Relaxed point defects in ZrHf2Se6 (P-3m1)

Each is one defect in a periodic cell, named by the atoms that it adds and removes. Nearby atoms may have rearranged, and its site needn't be the most stable one. Unless it was free, the lattice is the bulk crystal's, which may come from another functional.

Hf in place of one Se atom (Hf15Se41Zr7, charge +2), relaxed in r2SCAN+rVV10:
63
Lattice="7.5271 6.5186 0 9.4088 -3.2593 0 3.7635 0 -18.5984" pbc="T T T"
Zr 20.548 3.18 -18.565
Zr 7.507 -0.098 -18.525
Zr 15 0.027 -18.532
Se 7.543 2.182 -17.073
Se 9.444 -1.067 -17.036
Se 13.175 -1.099 -17.042
Se 11.294 2.167 -17.021
Se 15.096 2.175 -17.047
Se 18.806 2.155 -17.008
Se 13.143 5.452 -17.033
Se 11.301 -2.163 -13.947
Se 5.655 1.096 -13.944
Se 9.419 1.097 -13.944
Se 13.182 1.095 -13.947
Se 16.946 1.094 -13.944
Se 11.301 4.355 -13.945
Se 15.064 4.353 -13.946
Hf 3.77 0.002 -12.397
Hf 7.533 0.003 -12.398
Hf 11.296 0.002 -12.397
Hf 15.057 0.002 -12.397
Hf 9.415 3.263 -12.399
Hf 13.176 3.261 -12.397
Hf 16.943 3.261 -12.397
Se 5.65 -1.088 -10.844
Se 9.414 -1.088 -10.844
Se 13.177 -1.089 -10.846
Se 7.532 2.171 -10.845
Se 11.296 2.17 -10.843
Se 15.06 2.172 -10.845
Se 9.414 5.431 -10.842
Se 11.316 -2.164 -7.712
Se 5.651 1.104 -7.724
Se 9.394 1.122 -7.746
Se 13.182 1.082 -7.746
Se 7.562 4.342 -7.75
Se 11.279 4.342 -7.732
Se 15.046 4.358 -7.732
Hf 3.78 -0.051 -6.252
Hf 11.23 0.051 -6.284
Hf 5.713 3.308 -6.281
Hf 7.501 -0.001 -6.169
Hf 13.196 3.228 -6.179
Hf 16.93 3.283 -6.202
Hf 9.426 3.258 -6.134
Se 5.636 -1.058 -4.624
Se 9.471 -1.102 -4.644
Se 11.303 2.114 -4.617
Se 15.038 2.13 -4.625
Se 7.467 2.196 -4.623
Se 9.445 5.483 -4.64
Hf 3.791 2.19 -2.982
Se 5.647 1.026 -1.724
Se 1.907 1.103 -1.723
Se 13.122 1.11 -1.707
Se 7.533 -2.205 -1.636
Se 9.399 1.088 -1.619
Se 7.512 4.355 -1.632
Se 11.26 4.36 -1.607
Zr 5.648 3.217 -0.06
Zr 7.569 0.004 -0.034
Zr 9.359 3.247 -0.018
Zr 13.158 3.313 -0.039

Hf in place of one Se atom (Hf15Se41Zr7, charge +4), relaxed in r2SCAN+rVV10:
63
Lattice="7.5271 6.5186 0 9.4088 -3.2593 0 3.7635 0 -18.5984" pbc="T T T"
Zr 7.487 -0.009 -18.553
Zr 13.204 3.215 -18.574
Zr 16.934 3.276 -18.588
Zr 9.423 3.242 -18.486
Se 9.49 -1.113 -16.996
Se 11.317 2.063 -16.959
Se 15.024 2.094 -16.972
Se 7.435 2.191 -16.956
Se 18.87 2.233 -16.978
Se 13.142 5.468 -16.966
Hf 13.175 -1.054 -15.498
Se 11.329 -2.134 -14.073
Se 5.609 1.12 -14.061
Se 9.429 1.094 -13.955
Se 13.17 1.072 -14.047
Se 11.284 4.387 -13.974
Se 15.052 4.353 -13.988
Se 16.914 1.085 -13.946
Hf 7.643 -0.044 -12.4
Hf 16.82 3.184 -12.385
Hf 9.413 3.269 -12.416
Hf 13.133 3.4 -12.402
Hf 3.726 -0.034 -12.316
Hf 11.274 0.046 -12.314
Hf 15.093 -0.011 -12.316
Se 9.434 -1.126 -10.864
Se 5.657 -1.036 -10.86
Se 7.521 2.128 -10.877
Se 11.33 2.192 -10.864
Se 14.988 2.176 -10.869
Se 9.369 5.471 -10.864
Se 13.164 -1.086 -10.848
Se 11.294 -2.166 -7.773
Se 5.646 1.091 -7.772
Se 9.411 1.092 -7.78
Se 13.176 1.092 -7.773
Se 7.529 4.351 -7.778
Se 11.293 4.352 -7.777
Se 15.055 4.351 -7.778
Hf 3.764 -0.002 -6.214
Hf 7.524 0.001 -6.212
Hf 11.29 -0.001 -6.215
Hf 5.643 3.258 -6.215
Hf 9.409 3.258 -6.215
Hf 13.171 3.257 -6.214
Hf 16.938 3.259 -6.213
Se 5.643 -1.095 -4.665
Se 9.404 -1.093 -4.671
Se 3.76 2.165 -4.665
Se 7.525 2.17 -4.666
Se 11.286 2.166 -4.667
Se 15.051 2.168 -4.666
Se 9.404 5.423 -4.666
Se 7.54 -2.19 -1.554
Se 1.898 1.081 -1.562
Se 5.617 1.127 -1.556
Se 9.422 1.086 -1.581
Se 13.233 1.066 -1.565
Se 7.5 4.31 -1.545
Se 11.285 4.348 -1.541
Zr 7.46 0.041 -0.114
Zr 11.37 0.041 -0.106
Zr 7.542 6.444 -0.078

Hf in place of one Se atom (Hf15Se41Zr7, charge +6, atomic moments summing to 1.2 μB), relaxed in r2SCAN+rVV10:
63
Lattice="7.5271 6.5186 0 9.4088 -3.2593 0 3.7635 0 -18.5984" pbc="T T T"
Zr 7.452 -0.002 -18.59
Zr 13.242 3.183 -18.588
Zr 9.43 3.251 -18.477
Se 9.496 -1.068 -17.031
Se 11.326 2.041 -16.992
Se 15.066 2.089 -17.011
Se 7.429 2.208 -16.995
Se 18.92 2.254 -17.019
Se 13.122 5.465 -17.022
Hf 13.146 -1.062 -15.329
Se 11.293 -2.15 -14.028
Se 5.611 1.11 -14.041
Se 13.163 1.085 -14.016
Se 15.047 4.359 -13.962
Se 9.429 1.086 -13.934
Se 16.905 1.086 -13.933
Se 11.289 4.392 -13.948
Hf 7.663 -0.05 -12.365
Hf 16.812 3.171 -12.357
Hf 9.409 3.27 -12.408
Hf 13.134 3.424 -12.364
Hf 3.717 -0.036 -12.274
Hf 15.102 -0.014 -12.28
Hf 11.267 0.062 -12.267
Se 7.523 2.129 -10.851
Se 9.431 -1.13 -10.829
Se 13.161 -1.085 -10.823
Se 5.657 -1.027 -10.828
Se 11.32 2.205 -10.838
Se 14.982 2.168 -10.842
Se 9.359 5.464 -10.838
Se 11.289 -2.171 -7.774
Se 5.64 1.086 -7.773
Se 9.405 1.086 -7.782
Se 13.168 1.087 -7.774
Se 7.522 4.346 -7.781
Se 11.288 4.349 -7.777
Se 15.049 4.345 -7.779
Hf 3.758 -0.007 -6.208
Hf 7.52 -0.008 -6.21
Hf 11.283 -0.007 -6.21
Hf 5.639 3.252 -6.213
Hf 9.404 3.251 -6.213
Hf 13.165 3.251 -6.209
Hf 16.935 3.252 -6.21
Se 9.397 -1.103 -4.655
Se 7.519 2.158 -4.655
Se 11.279 2.158 -4.65
Se 15.047 2.158 -4.651
Se 9.4 5.414 -4.65
Se 5.636 -1.104 -4.649
Se 3.753 2.159 -4.65
Se 7.563 -2.163 -1.59
Se 1.89 1.104 -1.6
Se 9.43 1.066 -1.6
Se 13.292 1.099 -1.619
Se 5.589 1.165 -1.62
Se 7.515 4.251 -1.615
Se 11.299 4.35 -1.569
Zr 7.384 0.094 -0.202
Zr 11.466 0.09 -0.192
Zr 7.549 6.343 -0.195
Zr 13.202 3.332 -0.012

Hf in place of one Se atom (Hf15Se41Zr7, charge +3, atomic moments summing to 0.6 μB), relaxed in r2SCAN+rVV10:
63
Lattice="7.5271 6.5186 0 9.4088 -3.2593 0 3.7635 0 -18.5984" pbc="T T T"
Zr 13.202 3.212 -18.569
Zr 16.935 3.273 -18.584
Zr 7.492 -0.013 -18.545
Zr 9.427 3.241 -18.489
Se 9.489 -1.115 -16.998
Se 11.314 2.074 -16.959
Se 15.031 2.103 -16.973
Se 7.448 2.188 -16.962
Se 18.867 2.227 -16.982
Se 13.151 5.456 -16.969
Hf 13.179 -1.05 -15.428
Se 11.318 -2.138 -14.079
Se 5.627 1.08 -14.074
Se 13.149 1.105 -14.052
Se 9.412 1.101 -13.978
Se 16.916 1.098 -13.982
Se 15.057 4.341 -13.997
Se 11.274 4.379 -13.981
Hf 7.614 -0.016 -12.422
Hf 15.078 -0.021 -12.392
Hf 16.801 3.181 -12.377
Hf 9.389 3.267 -12.426
Hf 13.142 3.374 -12.419
Hf 3.731 -0.056 -12.333
Hf 11.258 0.048 -12.336
Se 9.423 -1.108 -10.883
Se 13.174 -1.077 -10.89
Se 5.667 -1.038 -10.875
Se 7.524 2.157 -10.873
Se 11.327 2.192 -10.881
Se 15.013 2.165 -10.861
Se 9.371 5.466 -10.874
Se 11.296 -2.165 -7.765
Se 5.648 1.092 -7.762
Se 9.414 1.093 -7.768
Se 13.177 1.091 -7.761
Se 7.531 4.353 -7.765
Se 11.294 4.353 -7.765
Se 15.059 4.353 -7.765
Hf 3.764 0.001 -6.209
Hf 7.528 0.002 -6.208
Hf 11.29 -0.001 -6.209
Hf 5.647 3.259 -6.211
Hf 9.409 3.258 -6.21
Hf 13.173 3.258 -6.21
Hf 16.941 3.26 -6.209
Se 5.644 -1.091 -4.658
Se 9.407 -1.092 -4.659
Se 3.763 2.168 -4.655
Se 7.526 2.169 -4.655
Se 11.289 2.168 -4.657
Se 15.054 2.168 -4.657
Se 9.407 5.425 -4.656
Se 1.899 1.081 -1.552
Se 5.622 1.121 -1.552
Se 9.425 1.08 -1.576
Se 13.225 1.062 -1.556
Se 7.548 -2.186 -1.542
Se 7.507 4.317 -1.542
Se 11.285 4.346 -1.539
Zr 7.466 0.043 -0.099
Zr 11.363 0.037 -0.087
Zr 7.545 6.446 -0.062

Zr in place of one Se atom (Hf14Se41Zr8, charge +2), relaxed in r2SCAN+rVV10:
63
Lattice="7.5271 6.5186 0 9.4088 -3.2593 0 3.7635 0 -18.5984" pbc="T T T"
Zr 20.554 3.184 -18.56
Zr 7.508 -0.095 -18.515
Zr 14.999 0.031 -18.523
Se 7.546 2.188 -17.072
Se 9.441 -1.068 -17.027
Se 13.172 -1.1 -17.035
Se 11.288 2.173 -17.021
Se 15.088 2.177 -17.037
Se 18.808 2.152 -17.009
Se 13.142 5.444 -17.028
Se 11.302 -2.163 -13.958
Se 5.655 1.096 -13.955
Se 9.419 1.096 -13.954
Se 13.183 1.095 -13.958
Se 16.946 1.094 -13.954
Se 11.302 4.356 -13.956
Se 15.064 4.353 -13.957
Hf 3.77 0.001 -12.404
Hf 7.533 0.002 -12.406
Hf 11.296 0.002 -12.405
Hf 15.057 0.002 -12.405
Hf 9.415 3.262 -12.407
Hf 13.176 3.26 -12.405
Hf 16.944 3.26 -12.405
Se 13.177 -1.09 -10.85
Se 7.532 2.171 -10.85
Se 15.06 2.172 -10.851
Se 5.651 -1.089 -10.849
Se 9.414 -1.089 -10.85
Se 11.296 2.17 -10.849
Se 9.414 5.43 -10.848
Se 13.185 1.089 -7.753
Se 11.31 -2.169 -7.718
Se 5.663 1.098 -7.731
Se 9.389 1.128 -7.742
Se 7.567 4.345 -7.743
Se 11.279 4.333 -7.727
Se 15.048 4.358 -7.723
Hf 3.783 -0.048 -6.268
Hf 11.234 0.049 -6.299
Hf 5.707 3.304 -6.29
Hf 7.505 -0.004 -6.161
Hf 13.195 3.229 -6.175
Hf 16.927 3.278 -6.194
Hf 9.423 3.256 -6.123
Se 5.634 -1.054 -4.623
Se 9.481 -1.1 -4.644
Se 11.305 2.107 -4.616
Se 15.036 2.123 -4.622
Se 7.461 2.195 -4.619
Se 9.454 5.49 -4.641
Zr 3.791 2.194 -2.992
Se 5.661 1.011 -1.699
Se 1.893 1.099 -1.691
Se 13.115 1.135 -1.682
Se 7.532 -2.204 -1.625
Se 9.4 1.086 -1.614
Se 7.517 4.358 -1.632
Se 11.262 4.365 -1.597
Zr 5.642 3.218 -0.077
Zr 7.563 0.01 -0.022
Zr 9.357 3.246 -0.015
Zr 13.16 3.306 -0.027

Zr in place of one Se atom (Hf14Se41Zr8, charge +6, atomic moments summing to 1.2 μB), loosely relaxed in r2SCAN+rVV10:
63
Lattice="7.5271 6.5186 0 9.4088 -3.2593 0 3.7635 0 -18.5984" pbc="T T T"
Zr 9.402 3.224 -18.479
Se 9.461 -1.081 -17.05
Se 11.303 2.001 -17.007
Se 15.04 2.049 -17.035
Se 7.384 2.182 -17.017
Se 18.898 2.228 -17.04
Se 13.09 5.442 -17.047
Zr 13.214 -1.008 -15.327
Se 11.321 -2.125 -14.016
Se 5.671 1.126 -13.985
Se 13.196 1.148 -13.958
Se 9.458 1.11 -13.905
Se 16.928 1.11 -13.897
Se 11.315 4.422 -13.921
Se 15.074 4.386 -13.937
Hf 9.438 3.293 -12.379
Hf 3.748 -0.006 -12.254
Hf 7.682 -0.027 -12.334
Hf 16.844 3.208 -12.333
Hf 13.161 3.446 -12.335
Hf 15.123 0.013 -12.241
Hf 11.296 0.078 -12.249
Se 9.464 -1.103 -10.799
Se 13.183 -1.061 -10.792
Se 5.679 -0.998 -10.795
Se 7.553 2.157 -10.822
Se 11.347 2.222 -10.813
Se 15.014 2.2 -10.812
Se 9.39 5.492 -10.817
Se 11.283 -2.176 -7.781
Se 5.636 1.083 -7.779
Se 9.4 1.082 -7.789
Se 13.165 1.082 -7.778
Se 7.518 4.345 -7.79
Se 11.282 4.343 -7.781
Se 15.047 4.344 -7.785
Hf 3.751 -0.011 -6.218
Hf 7.514 -0.011 -6.218
Hf 11.275 -0.012 -6.221
Hf 5.636 3.248 -6.222
Hf 9.393 3.246 -6.223
Hf 13.161 3.246 -6.217
Hf 16.928 3.246 -6.219
Se 5.632 -1.107 -4.661
Se 9.39 -1.109 -4.665
Se 3.75 2.156 -4.663
Se 7.512 2.153 -4.662
Se 11.272 2.155 -4.664
Se 15.042 2.153 -4.661
Se 9.394 5.407 -4.661
Se 7.537 -2.186 -1.611
Se 9.397 1.041 -1.622
Se 1.862 1.072 -1.629
Se 13.281 1.084 -1.637
Se 5.551 1.152 -1.647
Se 7.486 4.207 -1.638
Se 11.272 4.318 -1.587
Zr 7.339 0.076 -0.235
Zr 11.448 0.066 -0.238
Zr 7.521 6.3 -0.231
Zr 3.66 -0.031 -0.015
Zr 9.454 3.154 -0.007
Zr 13.184 3.32 -0.021

Zr in place of one Se atom (Hf14Se41Zr8, charge +3, atomic moments summing to 0.6 μB), loosely relaxed in r2SCAN+rVV10:
63
Lattice="7.5271 6.5186 0 9.4088 -3.2593 0 3.7635 0 -18.5984" pbc="T T T"
Zr 11.373 -0.015 -18.585
Zr 9.434 3.235 -18.573
Zr 20.583 3.194 -18.553
Zr 13.164 3.262 -18.585
Zr 16.905 3.35 -18.589
Zr 7.5 -0.066 -18.503
Zr 15.025 0.031 -18.51
Se 13.198 -1.107 -17.006
Se 9.432 -1.045 -17.002
Se 7.537 2.184 -17.024
Se 11.293 2.159 -17.004
Se 15.097 2.167 -17.001
Se 18.792 2.17 -17.003
Se 13.148 5.465 -16.998
Se 11.3 -2.166 -13.967
Se 5.659 1.095 -13.966
Se 9.418 1.092 -13.963
Se 13.181 1.096 -13.969
Se 16.946 1.094 -13.963
Se 11.302 4.355 -13.967
Se 15.065 4.354 -13.973
Hf 3.776 0.004 -12.411
Hf 7.534 -0.002 -12.413
Hf 11.297 0.001 -12.41
Hf 15.057 0 -12.412
Hf 9.415 3.26 -12.413
Hf 13.182 3.263 -12.414
Hf 16.939 3.261 -12.412
Se 5.65 -1.092 -10.861
Se 9.414 -1.091 -10.861
Se 13.175 -1.091 -10.862
Se 7.531 2.167 -10.864
Se 11.299 2.172 -10.866
Se 15.058 2.168 -10.863
Se 9.413 5.431 -10.866
Se 5.637 1.082 -7.762
Se 9.357 1.139 -7.76
Se 13.173 1.073 -7.771
Se 7.569 4.344 -7.764
Se 11.262 4.304 -7.762
Se 11.311 -2.176 -7.737
Se 15.029 4.341 -7.734
Hf 3.771 -0.091 -6.298
Hf 11.201 0.052 -6.33
Hf 5.715 3.29 -6.33
Hf 7.48 -0.01 -6.187
Hf 13.176 3.212 -6.192
Hf 16.928 3.284 -6.214
Hf 9.412 3.259 -6.134
Se 9.466 -1.103 -4.655
Se 5.616 -1.059 -4.627
Se 11.285 2.084 -4.62
Se 15.025 2.1 -4.643
Se 7.445 2.188 -4.626
Se 9.441 5.487 -4.643
Zr 3.804 2.207 -3.008
Se 1.903 1.104 -1.692
Se 5.673 1.057 -1.663
Se 13.159 1.133 -1.653
Se 7.53 -2.187 -1.597
Se 9.422 1.102 -1.579
Se 7.523 4.352 -1.58
Se 11.28 4.382 -1.592
